Relaxed structures from a DFT study of these cases:
- W on In's site with added H near the interface of amorphous Al2O3 on bixbyite In2O3(001)
- W on In's site near the interface of amorphous Al2O3 on bixbyite In2O3(001)

They can include metastable forms and reference structures, such as a clean host or a free molecule. Learned potentials proposed many of the starting structures, and made any amorphous part.

A periodic cell (Al44HIn47O138W, charge +3, net moment 1 μB), relaxed in r2SCAN:
231
Lattice="10.1571 0 0 0 10.1571 0 0 0 26.5713" pbc="T T T"
O 6.505 4.041 0.129
O 1.988 4.556 0.298
O 3.89 9.493 0.352
In 2.695 7.789 0.933
In 0.225 9.846 1.046
In 7.892 2.71 1.102
In 0.089 4.989 1.06
In 7.602 7.769 1.119
In 5.308 0.592 1.232
In 2.716 2.8 1.222
In 5.348 5.441 1.24
O 9.327 1.251 2.098
O 6.316 9.111 2.132
O 4.209 4.053 2.249
O 1.196 6.445 2.153
O 4.006 6.805 2.333
O 1.72 9.179 2.413
O 3.674 1.352 2.547
O 8.756 4.144 2.491
O 6.795 6.351 2.524
O 9.071 8.666 2.471
O 6.516 1.757 2.63
O 1.395 3.628 2.695
In 7.83 0.131 3.293
In 2.655 5.255 3.291
In 0.475 7.772 3.627
In 5.519 7.769 3.634
In 4.918 2.683 3.746
In 9.98 2.684 3.654
In 2.659 0.172 3.96
In 7.794 5.233 4.037
O 4.012 8.739 4.749
O 6.434 3.693 4.835
O 9.114 6.81 4.827
O 8.735 1.276 4.87
O 1.34 1.72 4.851
O 3.642 4.15 4.939
O 1.734 6.345 4.897
O 6.796 9.207 4.857
O 6.322 6.447 5.244
O 1.252 9.116 5.204
O 4.089 1.352 5.291
O 9.206 4.032 5.29
In 0.14 0.497 6.173
In 2.679 2.711 6.215
In 7.755 2.687 6.19
In 5.212 4.909 6.209
In 0.16 5.586 6.201
In 2.682 7.795 6.165
In 7.751 7.785 6.173
In 5.226 9.969 6.164
O 6.313 1.359 7.191
O 4.11 6.455 7.198
O 9.181 9.136 7.161
O 1.246 4.056 7.314
O 3.648 9.21 7.544
O 1.692 1.282 7.595
O 6.768 4.106 7.575
O 8.75 6.392 7.621
O 1.349 6.841 7.637
O 6.421 8.738 7.626
O 9.063 1.728 7.658
O 3.985 3.679 7.731
In 7.734 0.148 8.359
In 2.679 5.293 8.37
In 0.444 2.652 8.725
In 4.873 7.806 8.714
In 9.983 7.836 8.691
In 5.546 2.676 8.753
In 7.738 5.233 9.047
In 2.694 0.176 9.076
O 6.774 1.223 9.948
O 6.41 6.814 9.88
O 1.332 8.778 9.894
O 8.741 9.181 9.916
O 3.998 1.746 9.976
O 9.179 3.684 9.955
O 3.602 6.374 9.951
O 1.523 4.378 10.138
O 6.4 4.039 10.341
O 4.105 9.151 10.313
O 1.236 1.418 10.37
O 9.223 6.286 10.438
In 7.788 2.62 11.225
In 5.148 5.55 11.206
In 7.695 7.875 11.236
In 5.187 0.507 11.35
W 0.16 4.911 11.284
In 2.712 7.839 11.287
In 0.14 9.983 11.316
In 2.667 2.611 11.427
H 7.571 5.452 11.981
O 4.071 4.022 12.193
O 1.188 6.319 12.22
O 6.247 9.056 12.295
O 9.176 1.406 12.387
O 6.98 6.076 12.446
O 8.922 4.349 12.496
O 6.428 1.8 12.638
O 9.089 8.753 12.625
O 1.278 3.696 12.687
O 4.094 6.852 12.676
O 1.696 9.134 12.665
O 3.606 1.285 12.892
In 2.718 5.303 13.442
In 7.668 0.108 13.467
In 4.914 2.729 13.895
In 10.019 2.687 13.941
In 0.425 7.725 13.859
In 5.39 7.81 14.076
In 2.505 0.067 14.343
In 7.918 5.319 14.315
O 3.82 4.294 14.848
O 8.868 7.048 14.866
O 6.937 8.964 14.916
O 1.892 6.516 15.008
O 1.054 1.467 15.111
O 6.726 3.566 15.072
O 4.078 9.045 15.1
O 8.662 1.128 15.191
O 5.773 1.23 15.2
O 6.069 6.101 15.169
O 9.375 4.158 15.281
O 1.011 9.038 15.416
Al 7.226 1.98 15.802
Al 7.989 8.116 15.999
Al 10.099 0.198 16.142
Al 4.744 0.162 16.15
O 3.328 1.205 16.258
Al 6.042 4.735 16.28
O 1.591 3.87 16.358
Al 3.144 4.722 16.426
Al 0.047 4.751 16.733
Al 1.661 7.252 16.655
Al 1.891 2.089 16.764
O 9.107 9.082 16.978
O 4.686 3.999 17.145
O 0.103 6.473 17.163
O 7.027 7.546 17.33
O 7.498 4.858 17.361
O 7.293 2.045 17.546
O 2.875 6.092 17.514
O 0.617 1.088 17.564
O 5.587 9.88 17.591
O 1.474 8.469 17.983
O 9.77 3.898 18.292
O 2.458 2.829 18.431
Al 8.007 3.428 18.437
Al 7.613 6.3 18.41
Al 9.88 8.152 18.402
Al 4.197 3.156 18.629
Al 5.857 8.264 18.592
Al 6.524 0.787 18.736
O 4.132 7.951 18.918
Al 0.766 0.714 19.317
Al 2.614 8.72 19.323
O 5.015 1.766 19.381
Al 1.096 3.603 19.372
Al 3.332 6.205 19.396
O 6.225 6.582 19.393
O 8.921 6.95 19.441
O 6.844 9.378 19.595
O 9.769 9.534 19.632
O 2.478 0.273 19.735
O 6.924 3.913 19.703
O 4.284 4.566 19.654
O 7.726 1.449 20.008
O 0.324 2.211 20.188
O 1.869 4.941 20.181
O 2.11 7.347 20.281
Al 5.965 5.333 20.614
Al 8.25 9.837 20.679
Al 3.966 1.002 20.8
Al 6.532 2.571 20.931
O 4.308 6.276 21.204
Al 8.594 6.793 21.27
Al 3.744 4.249 21.445
O 3.133 2.491 21.495
Al 9.32 2.286 21.614
Al 1.679 6.187 21.635
O 5.578 1.23 21.738
O 7.337 5.684 21.733
O 5.486 3.951 21.788
O 7.922 8.38 21.804
O 3.762 9.509 21.767
O 9.196 0.55 22.018
O 10.077 6.127 22.006
O 7.803 2.968 22.096
Al 4.018 7.73 22.2
O 0.193 3.411 22.527
O 2.513 4.695 22.651
Al 1.872 2.877 22.831
O 1.519 0.993 22.94
O 2.422 7.371 22.853
Al 6.975 4.244 23.098
Al 2.956 0.005 23.206
Al 0.035 0.087 23.406
Al 9.988 4.975 23.418
Al 6.97 8.305 23.353
Al 5.76 1.194 23.488
O 5.245 7.751 23.492
O 0.135 8.582 23.954
O 6.931 10.033 23.984
O 4.131 0.938 24.119
O 6.198 2.743 24.162
O 8.463 4.679 24.177
O 6.148 5.402 24.171
O 7.976 7.383 24.443
Al 1.778 7.72 24.534
O 1.705 3.181 24.614
O 0.887 5.895 24.571
O 2.515 9.367 24.661
O 9.522 1.075 24.781
Al 4.861 6.382 24.888
Al 2.358 4.904 25.185
O 4.139 4.61 25.324
Al 7.515 5.803 25.265
Al 7.955 0.37 25.374
O 3.159 6.829 25.448
Al 9.475 7.785 25.395
Al 0.499 2.274 25.568
Al 5.298 3.288 25.572
Al 3.251 0.491 25.748
O 6.046 6.754 26.294
O 0.899 8.089 26.334
O 8.636 9.163 26.31
O 4.247 2.028 26.435
O 1.617 1.192 26.531
O 6.972 1.185 26.523
O 8.813 6.351 26.55
O 9.623 3.242 26.566

A periodic cell (Al44HIn47O138W, charge +2, net moment 2 μB), relaxed in r2SCAN:
231
Lattice="10.1571 0 0 0 10.1571 0 0 0 26.5713" pbc="T T T"
O 6.499 4.043 0.127
O 1.976 4.551 0.283
O 3.884 9.492 0.349
In 2.687 7.788 0.937
In 7.884 2.711 1.108
In 0.086 4.987 1.064
In 7.599 7.77 1.126
In 0.219 9.847 1.051
In 5.3 0.591 1.238
In 2.711 2.804 1.222
In 5.343 5.444 1.242
O 9.321 1.253 2.098
O 1.196 6.449 2.148
O 6.312 9.112 2.134
O 4.205 4.052 2.242
O 4.005 6.806 2.333
O 1.718 9.181 2.413
O 3.668 1.353 2.547
O 8.75 4.146 2.487
O 6.791 6.351 2.523
O 9.071 8.669 2.47
O 6.511 1.756 2.629
O 1.385 3.636 2.688
In 7.829 0.133 3.304
In 2.655 5.257 3.297
In 0.477 7.775 3.635
In 5.519 7.769 3.645
In 9.98 2.685 3.662
In 4.916 2.687 3.751
In 2.661 0.169 3.97
In 7.791 5.234 4.044
O 1.344 1.718 4.844
O 6.436 3.692 4.833
O 9.112 6.814 4.82
O 4.01 8.736 4.753
O 8.74 1.276 4.874
O 3.646 4.15 4.928
O 1.731 6.352 4.89
O 6.796 9.204 4.856
O 6.321 6.448 5.244
O 1.253 9.117 5.209
O 4.094 1.349 5.287
O 9.208 4.036 5.277
In 0.15 0.504 6.195
In 2.682 2.712 6.218
In 7.766 2.694 6.202
In 5.213 4.908 6.222
In 0.161 5.588 6.205
In 2.679 7.786 6.182
In 7.756 7.788 6.185
In 5.229 9.97 6.177
O 6.328 1.36 7.186
O 4.099 6.444 7.202
O 9.188 9.133 7.17
O 1.253 4.055 7.273
O 3.647 9.208 7.542
O 1.704 1.288 7.592
O 6.782 4.112 7.564
O 8.748 6.386 7.603
O 1.346 6.829 7.644
O 6.421 8.745 7.626
O 9.088 1.742 7.664
O 3.997 3.674 7.716
In 7.749 0.158 8.369
In 2.666 5.262 8.406
In 4.87 7.8 8.717
In 9.977 7.812 8.719
In 0.476 2.68 8.751
In 5.559 2.679 8.756
In 2.688 0.166 9.083
In 7.757 5.232 9.055
O 4.013 1.725 9.948
O 3.605 6.377 9.95
O 6.415 6.816 9.863
O 1.335 8.76 9.899
O 8.742 9.189 9.918
O 6.79 1.233 9.95
O 9.176 3.705 9.95
O 1.603 4.231 10.113
O 6.394 4.04 10.313
O 4.104 9.141 10.314
O 1.245 1.377 10.359
O 9.237 6.337 10.426
In 7.794 2.643 11.249
In 5.165 5.552 11.189
In 7.711 7.859 11.23
In 5.194 0.502 11.338
W 0.153 4.893 11.286
In 2.71 7.827 11.293
In 0.14 9.983 11.311
In 2.675 2.639 11.371
H 7.578 5.428 11.988
O 4.116 4.01 12.163
O 1.223 6.363 12.282
O 6.259 9.048 12.285
O 9.185 1.377 12.391
O 6.993 6.075 12.434
O 8.849 4.241 12.517
O 6.431 1.78 12.638
O 9.095 8.749 12.626
O 1.288 3.69 12.68
O 4.114 6.85 12.67
O 1.699 9.14 12.676
O 3.612 1.279 12.862
In 2.75 5.267 13.384
In 7.675 0.106 13.459
In 0.422 7.717 13.815
In 4.921 2.711 13.877
In 10.028 2.685 13.927
In 5.413 7.803 14.055
In 2.538 0.064 14.32
In 7.936 5.274 14.293
O 3.813 4.235 14.805
O 8.91 7.005 14.859
O 6.971 8.937 14.899
O 1.062 1.413 15.093
O 6.731 3.556 15.08
O 4.105 9.046 15.09
O 8.677 1.112 15.197
O 5.794 1.216 15.201
O 6.095 6.101 15.155
O 2.13 6.325 15.197
O 9.386 4.136 15.309
O 1.079 8.923 15.438
Al 7.245 1.974 15.801
Al 8.011 8.084 15.982
Al 4.754 0.164 16.146
Al 10.135 0.171 16.126
O 3.337 1.199 16.264
Al 6.021 4.736 16.261
Al 3.059 4.913 16.289
O 1.6 3.87 16.386
Al 0.063 4.757 16.742
Al 1.676 7.293 16.681
Al 1.913 2.106 16.767
O 9.129 9.066 16.953
O 4.626 4.093 17.112
O 0.111 6.49 17.165
O 7.038 7.562 17.333
O 7.48 4.867 17.359
O 0.628 1.085 17.547
O 7.297 2.055 17.55
O 2.85 6.121 17.612
O 5.588 9.89 17.594
O 1.463 8.5 18.017
O 9.768 3.923 18.311
Al 8.003 3.451 18.427
Al 7.597 6.303 18.408
Al 9.873 8.15 18.401
O 2.446 2.805 18.463
Al 4.175 3.209 18.577
Al 5.857 8.283 18.594
Al 6.513 0.809 18.736
O 4.136 7.992 18.957
Al 0.76 0.719 19.3
O 5.007 1.811 19.365
Al 1.097 3.603 19.382
Al 3.346 6.224 19.402
O 6.214 6.596 19.395
O 8.909 6.952 19.443
Al 2.605 8.728 19.355
O 6.836 9.397 19.599
O 9.751 9.545 19.626
O 6.93 3.931 19.706
O 4.286 4.579 19.656
O 2.465 0.283 19.753
O 7.716 1.46 20.019
O 0.306 2.208 20.184
O 1.88 4.908 20.245
O 2.1 7.339 20.294
Al 5.948 5.338 20.61
Al 8.241 9.848 20.677
Al 3.947 1.026 20.782
Al 6.511 2.586 20.92
O 4.299 6.285 21.21
Al 8.581 6.796 21.267
Al 3.712 4.255 21.433
O 3.114 2.496 21.506
Al 9.297 2.29 21.601
Al 1.672 6.187 21.649
O 5.558 1.24 21.727
O 7.319 5.693 21.736
O 5.466 3.959 21.786
O 7.913 8.385 21.803
O 3.751 9.515 21.767
O 9.181 0.556 22.022
O 10.064 6.131 22.008
O 7.783 2.974 22.096
Al 4.007 7.739 22.202
O 0.178 3.412 22.523
O 2.517 4.697 22.694
Al 1.857 2.878 22.834
O 1.505 0.994 22.943
O 2.413 7.375 22.86
Al 6.955 4.251 23.092
Al 2.946 0.013 23.202
Al 0.021 0.092 23.405
Al 9.971 4.976 23.416
Al 6.96 8.309 23.35
Al 5.747 1.201 23.478
O 5.235 7.758 23.494
O 0.124 8.587 23.955
O 6.918 10.038 23.98
O 4.123 0.942 24.118
O 6.183 2.747 24.16
O 8.446 4.682 24.176
O 6.135 5.407 24.171
O 7.965 7.386 24.441
Al 1.769 7.726 24.538
O 1.689 3.172 24.615
O 0.87 5.896 24.57
O 2.507 9.373 24.659
O 9.509 1.075 24.783
Al 4.848 6.385 24.89
Al 2.349 4.898 25.165
O 4.131 4.612 25.331
Al 7.502 5.806 25.265
Al 7.942 0.371 25.374
O 3.149 6.833 25.447
Al 9.464 7.786 25.394
Al 0.487 2.271 25.573
Al 5.29 3.29 25.574
Al 3.245 0.493 25.748
O 6.037 6.757 26.294
O 0.89 8.092 26.331
O 8.625 9.165 26.309
O 4.239 2.027 26.434
O 1.608 1.19 26.533
O 6.96 1.188 26.522
O 8.804 6.354 26.548
O 9.61 3.242 26.565

A periodic cell (Al44HIn47O138W, charge +3, net moment 1 μB), relaxed in r2SCAN:
231
Lattice="10.1571 0 0 0 10.1571 0 0 0 26.5713" pbc="T T T"
O 6.51 4.045 0.124
O 1.986 4.559 0.294
O 3.89 9.493 0.348
In 2.697 7.789 0.927
In 0.088 4.993 1.049
In 0.224 9.845 1.04
In 7.893 2.712 1.099
In 7.599 7.769 1.115
In 5.308 0.592 1.226
In 2.716 2.802 1.213
In 5.345 5.441 1.233
O 9.329 1.25 2.096
O 6.316 9.113 2.129
O 4.21 4.053 2.241
O 1.196 6.444 2.151
O 4.007 6.805 2.332
O 1.72 9.178 2.408
O 3.675 1.353 2.541
O 8.762 4.145 2.488
O 6.795 6.35 2.519
O 9.071 8.665 2.468
O 6.518 1.758 2.626
O 1.401 3.626 2.694
In 7.831 0.131 3.286
In 2.656 5.256 3.284
In 9.983 2.686 3.648
In 0.477 7.772 3.621
In 5.522 7.77 3.628
In 4.921 2.685 3.735
In 2.662 0.173 3.95
In 7.803 5.237 4.03
O 4.016 8.745 4.741
O 1.342 1.72 4.848
O 6.441 3.693 4.822
O 9.122 6.812 4.83
O 8.736 1.277 4.865
O 3.647 4.154 4.929
O 1.739 6.345 4.898
O 6.802 9.208 4.853
O 6.335 6.45 5.236
O 1.253 9.116 5.196
O 4.093 1.355 5.283
O 9.214 4.033 5.292
In 0.137 0.491 6.159
In 2.685 2.714 6.201
In 7.754 2.686 6.181
In 5.225 4.911 6.19
In 0.167 5.59 6.204
In 2.687 7.802 6.157
In 7.758 7.789 6.17
In 5.232 9.973 6.156
O 6.316 1.36 7.188
O 4.134 6.469 7.174
O 9.185 9.138 7.167
O 1.261 4.062 7.32
O 3.656 9.212 7.536
O 1.694 1.276 7.581
O 6.78 4.113 7.562
O 8.762 6.396 7.627
O 1.36 6.851 7.641
O 6.425 8.74 7.618
O 9.056 1.721 7.654
O 3.997 3.684 7.706
In 2.724 5.315 8.339
In 7.731 0.139 8.368
In 0.442 2.639 8.685
In 5.551 2.69 8.741
In 4.886 7.809 8.716
In 9.986 7.846 8.7
In 7.725 5.256 9.041
In 2.702 0.178 9.061
O 6.784 1.245 9.936
O 9.222 3.716 9.944
O 3.633 6.386 9.944
O 6.435 6.827 9.87
O 1.329 8.806 9.899
O 8.727 9.167 9.94
O 3.992 1.753 9.953
O 1.589 4.431 10.108
O 6.409 4.05 10.32
O 4.106 9.164 10.303
O 1.223 1.447 10.363
O 9.276 6.311 10.438
In 7.783 2.643 11.21
W 0.231 4.932 11.189
In 5.189 0.531 11.329
In 5.216 5.583 11.256
In 7.686 7.845 11.304
In 2.715 7.853 11.27
In 0.117 10.008 11.316
In 2.663 2.597 11.427
O 4.023 4.041 12.129
H 7.981 5.167 12.12
O 1.142 6.338 12.285
O 6.249 9.123 12.277
O 9.164 1.464 12.397
O 8.707 4.51 12.383
O 6.41 1.848 12.62
O 1.135 3.729 12.638
O 6.873 6.249 12.569
O 4.029 6.865 12.667
O 9.082 8.81 12.651
O 1.678 9.133 12.666
O 3.595 1.283 12.872
In 2.72 5.296 13.401
In 7.626 0.149 13.487
In 0.387 7.737 13.834
In 4.906 2.707 13.909
In 10.028 2.642 14.011
In 5.472 7.742 13.991
In 2.559 0.01 14.332
In 7.821 5.36 14.35
O 3.728 4.176 14.785
O 8.89 7.034 14.882
O 6.966 8.934 14.902
O 4.152 9.014 15.029
O 1.083 1.372 15.093
O 6.698 3.565 15.105
O 8.685 1.142 15.202
O 5.823 1.191 15.165
O 9.356 4.187 15.231
O 2.092 6.301 15.196
O 5.996 6.092 15.256
O 1.086 8.905 15.448
Al 7.235 1.986 15.812
Al 8.007 8.117 16.011
Al 4.789 0.116 16.114
Al 0.004 0.151 16.149
O 3.36 1.159 16.236
Al 6.011 4.718 16.339
Al 3.029 4.87 16.294
O 1.557 3.827 16.36
Al 0.026 4.735 16.723
Al 1.655 7.25 16.703
Al 1.941 2.076 16.776
O 9.134 9.082 16.97
O 4.59 4.046 17.105
O 0.084 6.461 17.159
O 7.493 4.844 17.38
O 7.066 7.553 17.354
O 7.272 2.05 17.55
O 0.653 1.066 17.553
O 2.825 6.079 17.61
O 5.605 9.867 17.577
O 1.454 8.47 18.024
O 9.759 3.889 18.294
Al 7.62 6.289 18.425
Al 9.866 8.155 18.427
O 2.443 2.797 18.451
Al 8.003 3.409 18.465
Al 4.168 3.188 18.595
Al 5.861 8.262 18.601
Al 6.498 0.794 18.737
O 4.133 7.964 18.935
Al 0.767 0.715 19.317
O 4.995 1.785 19.36
Al 1.093 3.599 19.372
Al 3.326 6.197 19.406
O 6.224 6.583 19.396
Al 2.612 8.713 19.353
O 8.924 6.947 19.461
O 6.823 9.393 19.611
O 9.748 9.549 19.635
O 6.919 3.927 19.715
O 4.284 4.564 19.66
O 2.469 0.269 19.751
O 7.715 1.469 19.995
O 0.311 2.209 20.189
O 1.871 4.912 20.225
O 2.109 7.334 20.303
Al 5.953 5.338 20.622
Al 8.235 9.848 20.683
Al 3.957 1.011 20.789
Al 6.521 2.583 20.931
O 4.307 6.274 21.211
Al 8.59 6.795 21.285
Al 3.729 4.244 21.444
O 3.125 2.487 21.506
Al 9.317 2.291 21.62
O 5.572 1.233 21.727
O 7.326 5.69 21.744
Al 1.676 6.178 21.654
O 5.477 3.952 21.796
O 7.916 8.384 21.808
O 3.759 9.507 21.767
O 9.18 0.556 22.023
O 10.072 6.124 22.02
O 7.798 2.973 22.096
Al 4.013 7.729 22.202
O 0.191 3.409 22.538
O 2.521 4.691 22.683
Al 1.87 2.872 22.839
O 1.509 0.989 22.94
O 2.421 7.366 22.864
Al 6.967 4.246 23.098
Al 2.949 0.004 23.202
Al 0.026 0.086 23.404
Al 9.98 4.972 23.427
Al 6.963 8.305 23.354
Al 5.752 1.195 23.48
O 5.239 7.75 23.496
O 0.13 8.581 23.954
O 6.922 10.033 23.983
O 4.125 0.939 24.114
O 6.193 2.74 24.16
O 8.454 4.675 24.183
O 6.14 5.399 24.176
O 7.97 7.38 24.442
Al 1.775 7.722 24.538
O 1.707 3.17 24.622
O 0.88 5.891 24.579
O 2.51 9.37 24.661
O 9.517 1.072 24.782
Al 4.856 6.387 24.889
Al 2.358 4.899 25.176
O 4.139 4.613 25.339
Al 7.509 5.8 25.267
Al 7.949 0.369 25.371
Al 9.47 7.783 25.391
O 3.157 6.833 25.452
Al 0.495 2.267 25.569
Al 5.299 3.291 25.569
Al 3.25 0.492 25.744
O 6.043 6.759 26.295
O 0.894 8.088 26.334
O 8.631 9.162 26.307
O 4.248 2.028 26.431
O 1.615 1.188 26.534
O 6.971 1.186 26.523
O 8.81 6.35 26.549
O 9.623 3.24 26.566

A periodic cell (Al44HIn47O138W, charge +3, net moment 1 μB), relaxed in r2SCAN:
231
Lattice="10.1571 0 0 0 10.1571 0 0 0 26.5713" pbc="T T T"
O 6.507 4.043 0.126
O 1.986 4.563 0.29
O 3.889 9.496 0.347
In 2.697 7.79 0.92
In 0.087 4.997 1.041
In 0.222 9.847 1.033
In 7.892 2.713 1.095
In 7.595 7.773 1.108
In 5.308 0.596 1.222
In 2.715 2.807 1.208
In 5.341 5.444 1.227
O 9.329 1.252 2.097
O 6.314 9.117 2.127
O 4.208 4.058 2.243
O 1.194 6.444 2.151
O 4.004 6.809 2.33
O 1.719 9.181 2.403
O 3.675 1.359 2.537
O 8.763 4.148 2.485
O 6.792 6.353 2.515
O 9.067 8.669 2.463
O 6.518 1.761 2.624
O 1.403 3.627 2.694
In 7.831 0.135 3.283
In 2.654 5.26 3.282
In 9.982 2.69 3.644
In 0.475 7.777 3.612
In 5.52 7.774 3.622
In 4.922 2.689 3.73
In 2.66 0.179 3.939
In 7.803 5.242 4.022
O 4.016 8.754 4.736
O 1.34 1.724 4.846
O 6.444 3.696 4.821
O 9.118 6.82 4.822
O 8.735 1.282 4.869
O 3.647 4.162 4.934
O 1.74 6.349 4.901
O 6.801 9.214 4.851
O 6.336 6.456 5.231
O 1.247 9.125 5.187
O 4.095 1.357 5.277
O 9.213 4.038 5.29
In 2.683 7.824 6.146
In 0.135 0.497 6.16
In 2.688 2.708 6.194
In 7.755 2.691 6.185
In 5.238 4.914 6.185
In 0.155 5.601 6.195
In 7.758 7.8 6.166
In 5.234 9.979 6.156
O 6.316 1.365 7.19
O 4.148 6.487 7.172
O 9.186 9.147 7.171
O 1.249 4.064 7.33
O 3.653 9.216 7.536
O 1.694 1.282 7.576
O 6.782 4.121 7.569
O 8.76 6.407 7.618
O 1.353 6.867 7.623
O 6.424 8.744 7.617
O 9.052 1.736 7.67
O 4.001 3.685 7.696
In 2.719 5.325 8.252
In 7.731 0.141 8.376
In 0.446 2.639 8.696
In 5.553 2.696 8.748
In 4.886 7.814 8.72
In 9.979 7.845 8.71
In 7.733 5.273 9.044
In 2.697 0.183 9.063
O 6.783 1.257 9.934
O 6.411 6.822 9.873
O 1.328 8.805 9.901
O 8.717 9.159 9.942
O 3.987 1.754 9.956
O 9.295 3.774 9.964
O 3.574 6.311 9.978
O 6.451 4.052 10.327
O 1.675 4.546 10.26
O 4.107 9.15 10.291
O 1.219 1.45 10.354
O 9.254 6.319 10.44
H 2.41 5.163 10.522
In 7.772 2.637 11.229
In 5.182 0.537 11.335
In 5.257 5.582 11.299
In 7.683 7.833 11.328
In 2.713 7.873 11.287
In 0.105 10.007 11.32
In 2.652 2.596 11.449
W 10.146 4.922 11.422
O 4.05 4.042 12.126
O 1.111 6.322 12.281
O 6.251 9.148 12.264
O 9.156 1.451 12.383
O 8.83 4.343 12.538
O 6.402 1.853 12.627
O 6.793 6.349 12.63
O 1.199 3.679 12.68
O 3.996 6.869 12.665
O 9.081 8.806 12.659
O 1.668 9.139 12.668
O 3.601 1.273 12.869
In 2.716 5.284 13.401
In 7.62 0.146 13.494
In 0.38 7.732 13.847
In 4.904 2.705 13.921
In 10.018 2.652 14.028
In 5.481 7.728 13.983
In 2.559 0.008 14.337
In 7.795 5.353 14.254
O 3.723 4.173 14.786
O 8.88 7.007 14.868
O 6.966 8.931 14.905
O 4.156 9.01 15.02
O 1.078 1.363 15.095
O 6.692 3.564 15.094
O 8.684 1.143 15.199
O 5.828 1.187 15.167
O 9.324 4.19 15.248
O 2.066 6.3 15.18
O 6.003 6.091 15.264
O 1.091 8.9 15.452
Al 7.238 1.993 15.81
Al 8.003 8.092 16
Al 0 0.146 16.148
Al 4.793 0.108 16.108
O 3.362 1.156 16.229
Al 6.027 4.72 16.335
Al 3.028 4.861 16.295
O 1.548 3.828 16.36
Al 0.01 4.74 16.72
Al 1.652 7.252 16.693
Al 1.938 2.072 16.77
O 9.133 9.069 16.958
O 4.599 4.046 17.1
O 0.08 6.468 17.163
O 7.494 4.84 17.392
O 7.066 7.552 17.359
O 7.274 2.05 17.55
O 0.651 1.062 17.553
O 2.824 6.08 17.599
O 5.6 9.865 17.579
O 1.455 8.47 18.02
O 9.76 3.891 18.299
O 2.448 2.796 18.444
Al 7.618 6.287 18.428
Al 9.866 8.145 18.417
Al 8.004 3.409 18.468
Al 4.174 3.188 18.588
Al 5.861 8.261 18.599
Al 6.499 0.793 18.734
O 4.133 7.959 18.933
Al 0.765 0.709 19.314
Al 2.611 8.71 19.348
O 4.997 1.785 19.36
Al 1.095 3.595 19.367
Al 3.33 6.197 19.398
O 6.226 6.584 19.404
O 8.923 6.942 19.462
O 6.821 9.393 19.611
O 9.746 9.542 19.628
O 2.469 0.265 19.75
O 6.92 3.923 19.72
O 4.286 4.565 19.654
O 7.718 1.467 19.996
O 0.314 2.204 20.186
O 1.876 4.904 20.227
O 2.108 7.33 20.297
Al 5.952 5.334 20.622
Al 8.236 9.844 20.678
Al 3.954 1.01 20.784
Al 6.518 2.579 20.93
O 4.304 6.269 21.212
Al 8.588 6.791 21.282
Al 3.724 4.245 21.438
O 3.122 2.486 21.504
Al 9.313 2.287 21.611
Al 1.675 6.176 21.648
O 5.569 1.23 21.726
O 7.325 5.686 21.747
O 5.472 3.95 21.796
O 7.916 8.381 21.806
O 3.758 9.505 21.766
O 9.181 0.553 22.019
O 10.071 6.122 22.017
O 7.795 2.967 22.098
Al 4.011 7.727 22.198
O 0.187 3.405 22.535
O 2.519 4.689 22.686
Al 1.868 2.871 22.835
O 1.509 0.988 22.941
O 2.419 7.365 22.86
Al 6.965 4.245 23.094
Al 2.949 0.003 23.199
Al 6.961 8.303 23.349
Al 0.025 0.085 23.4
Al 9.979 4.969 23.422
Al 5.75 1.194 23.477
O 5.238 7.747 23.493
O 0.129 8.581 23.952
O 6.919 10.031 23.981
O 4.124 0.938 24.114
O 6.193 2.738 24.161
O 8.454 4.674 24.181
O 6.139 5.395 24.178
O 7.968 7.38 24.44
Al 1.774 7.721 24.532
O 1.704 3.17 24.62
O 0.876 5.892 24.578
O 2.509 9.368 24.66
O 9.515 1.07 24.78
Al 4.855 6.388 24.884
Al 2.356 4.898 25.168
O 4.137 4.615 25.34
Al 7.509 5.8 25.263
Al 7.947 0.368 25.366
O 3.155 6.835 25.448
Al 9.469 7.781 25.387
Al 0.493 2.267 25.564
Al 5.298 3.293 25.566
Al 3.249 0.492 25.74
O 6.041 6.762 26.292
O 0.892 8.088 26.333
O 8.63 9.162 26.303
O 4.247 2.03 26.43
O 1.613 1.189 26.531
O 6.973 1.184 26.523
O 8.808 6.351 26.547
O 9.623 3.24 26.565
